Relaxed structures: P4/nmm PrOI(001) on P63/mmc CuAlO2(10-10)

4 cells of PrOI(001) on 2 of CuAlO2(10-10), with [110] along [1-210]; the film is strained by −2.4% and −2.7% in the plane and +5.6% along its normal. The learned potential PET-MAD placed the film on the substrate, for up to three pairs of terminations. DFT then relaxed up to 6 Å on each side of the interface, with the rest of the substrate held and the rest of the film rigid, and the same atoms of each slab alone.

The interface (32 Al, 32 Cu, 16 I, 80 O and 16 Pr atoms), relaxed in r2SCAN+rVV10:
176
Lattice="5.667 0 0 0 11.297 0 0 0 51.2" pbc="T T F"
O 0 0.961 6.614
O 2.833 0.961 6.614
Cu 0 2.819 6.585
Cu 2.834 2.819 6.585
O 2.831 4.678 6.616
O 5.665 4.678 6.616
Al 1.416 0.203 7.433
Al 4.25 0.203 7.433
Al 1.415 5.437 7.432
Al 4.249 5.437 7.432
O 2.831 6.596 8.142
O 5.665 6.596 8.142
O 2.833 10.343 8.144
O 5.666 10.343 8.144
Cu 2.831 8.469 8.242
Cu 5.665 8.469 8.242
O 1.417 0.965 9.12
O 4.251 0.965 9.12
Cu 1.416 2.822 9.118
Cu 4.249 2.822 9.118
O 1.416 4.679 9.12
O 4.249 4.679 9.12
Al 2.833 5.67 9.878
Al 5.666 5.67 9.878
Al 0 11.273 9.879
Al 2.833 11.273 9.879
O 1.416 6.624 10.691
O 4.25 6.624 10.691
Cu 1.418 8.472 10.683
Cu 4.251 8.472 10.683
O 1.417 10.319 10.693
O 4.251 10.319 10.693
O 0 0.956 11.524
O 2.834 0.956 11.524
Cu 0.001 2.824 11.521
Cu 2.834 2.824 11.521
O 2.833 4.691 11.524
O 5.666 4.691 11.524
Al 1.417 0 12.341
Al 4.25 0 12.341
Al 1.417 5.649 12.341
Al 4.25 5.649 12.341
O 0 6.611 13.159
O 2.834 6.611 13.159
Cu 0 8.473 13.159
Cu 2.834 8.473 13.159
O 0 10.334 13.159
O 2.834 10.334 13.159
O 1.417 0.963 13.977
O 4.25 0.963 13.977
Cu 1.417 2.824 13.977
Cu 4.25 2.824 13.977
O 1.417 4.686 13.977
O 4.25 4.686 13.977
Al 0 0 14.795
Al 2.834 0 14.795
Al 0 5.649 14.795
Al 2.834 5.649 14.795
O 1.417 6.611 15.613
O 4.25 6.611 15.613
Cu 1.417 8.473 15.613
Cu 4.25 8.473 15.613
O 1.417 10.334 15.613
O 4.25 10.334 15.613
O 0 0.963 16.431
O 2.834 0.963 16.431
Cu 0 2.824 16.431
Cu 2.834 2.824 16.431
O 0 4.686 16.431
O 2.834 4.686 16.431
Al 1.417 0 17.249
Al 4.25 0 17.249
Al 1.417 5.649 17.249
Al 4.25 5.649 17.249
O 0 6.611 18.067
O 2.834 6.611 18.067
Cu 0 8.473 18.067
Cu 2.834 8.473 18.067
O 0 10.334 18.067
O 2.834 10.334 18.067
O 1.417 0.963 18.884
O 4.25 0.963 18.884
Cu 1.417 2.824 18.884
Cu 4.25 2.824 18.884
O 1.417 4.686 18.884
O 4.25 4.686 18.884
Al 0 0 19.703
Al 2.834 0 19.703
Al 0 5.649 19.703
Al 2.834 5.649 19.703
O 1.417 6.604 20.52
O 4.25 6.604 20.52
Cu 1.417 8.473 20.525
Cu 4.25 8.473 20.525
O 1.417 10.342 20.521
O 4.25 10.342 20.521
O 0 0.978 21.351
O 2.833 0.977 21.351
Cu 0 2.825 21.353
Cu 2.833 2.825 21.353
O 0 4.672 21.351
O 2.833 4.672 21.351
Al 1.417 0.026 22.163
Al 4.25 0.026 22.163
Al 1.417 5.623 22.163
Al 4.25 5.623 22.163
O 0 6.615 22.922
O 2.833 6.614 22.923
Cu 0 8.473 22.925
Cu 2.833 8.473 22.931
O 0 10.332 22.922
O 2.833 10.332 22.924
Cu 1.416 2.825 23.789
Cu 4.25 2.825 23.788
O 1.416 0.956 23.891
O 4.251 0.956 23.891
O 1.416 4.694 23.891
O 4.251 4.695 23.891
Al 0 5.851 24.597
Al 2.833 5.851 24.6
Al -0.001 11.096 24.598
Al 2.833 11.097 24.601
O 1.414 6.613 25.413
O 4.252 6.613 25.413
Cu 1.421 8.474 25.427
Cu 4.245 8.474 25.428
O 1.414 10.335 25.413
O 4.252 10.335 25.413
I 5.662 2.84 28.309
I 2.828 0.033 28.422
I 2.828 5.648 28.425
I 5.662 8.488 28.405
Pr 5.661 0.016 30.319
Pr 2.828 2.841 30.321
Pr 5.661 5.665 30.32
Pr 2.828 8.489 30.323
O 1.409 1.431 31.544
O 4.247 1.431 31.545
O 1.409 4.25 31.545
O 4.247 4.25 31.545
O 1.411 7.076 31.549
O 4.245 7.076 31.549
O 1.411 9.902 31.549
O 4.245 9.902 31.549
Pr 2.828 0.017 32.775
Pr 5.661 2.841 32.775
Pr 2.828 5.665 32.775
Pr 5.661 8.489 32.775
I 5.662 0.013 34.708
I 2.828 2.837 34.708
I 5.662 5.662 34.708
I 2.828 8.486 34.708
I 2.827 0.014 38.138
I 5.66 2.838 38.138
I 2.827 5.662 38.138
I 5.66 8.486 38.138
Pr 5.66 0.015 40.072
Pr 2.827 2.839 40.072
Pr 5.66 5.663 40.072
Pr 2.827 8.488 40.072
O 1.412 1.428 41.33
O 4.247 1.427 41.332
O 1.413 4.252 41.332
O 4.245 4.253 41.33
O 1.412 7.077 41.33
O 4.247 7.076 41.332
O 1.413 9.9 41.332
O 4.245 9.901 41.33
Pr 2.83 0.018 42.585
Pr 5.663 2.842 42.585
Pr 2.83 5.667 42.585
Pr 5.663 8.491 42.585
I 5.663 0.015 44.554
I 2.83 2.839 44.554
I 5.663 5.663 44.554
I 2.83 8.488 44.554

The strained slab of P4/nmm PrOI(001) alone (16 I, 16 O and 16 Pr atoms), relaxed in r2SCAN+rVV10:
48
Lattice="5.667 0 0 0 11.297 0 0 0 30.24" pbc="T T F"
I 2.825 0.019 7.089
I 5.658 2.843 7.089
I 2.825 5.668 7.089
I 5.658 8.492 7.089
Pr 5.658 0.019 9.018
Pr 2.825 2.844 9.018
Pr 5.658 5.668 9.018
Pr 2.825 8.492 9.018
O 1.408 1.431 10.245
O 4.241 1.431 10.245
O 1.408 4.255 10.245
O 4.242 4.255 10.245
O 1.408 7.08 10.245
O 4.241 7.08 10.245
O 1.408 9.904 10.245
O 4.242 9.904 10.245
Pr 2.825 0.019 11.471
Pr 5.658 2.843 11.471
Pr 2.825 5.668 11.471
Pr 5.658 8.492 11.471
I 5.659 0.016 13.405
I 2.825 2.84 13.405
I 5.659 5.664 13.405
I 2.825 8.488 13.405
I 2.823 0.016 16.834
I 5.657 2.84 16.834
I 2.823 5.665 16.834
I 5.657 8.489 16.834
Pr 5.657 0.018 18.769
Pr 2.824 2.842 18.769
Pr 5.657 5.666 18.769
Pr 2.824 8.49 18.769
O 1.409 1.431 20.027
O 4.243 1.43 20.029
O 1.41 4.254 20.029
O 4.242 4.255 20.027
O 1.409 7.079 20.027
O 4.243 7.079 20.029
O 1.41 9.903 20.029
O 4.242 9.904 20.027
Pr 2.827 0.021 21.282
Pr 5.66 2.845 21.282
Pr 2.827 5.669 21.282
Pr 5.66 8.494 21.282
I 5.66 0.017 23.25
I 2.826 2.842 23.25
I 5.66 5.666 23.25
I 2.826 8.49 23.25
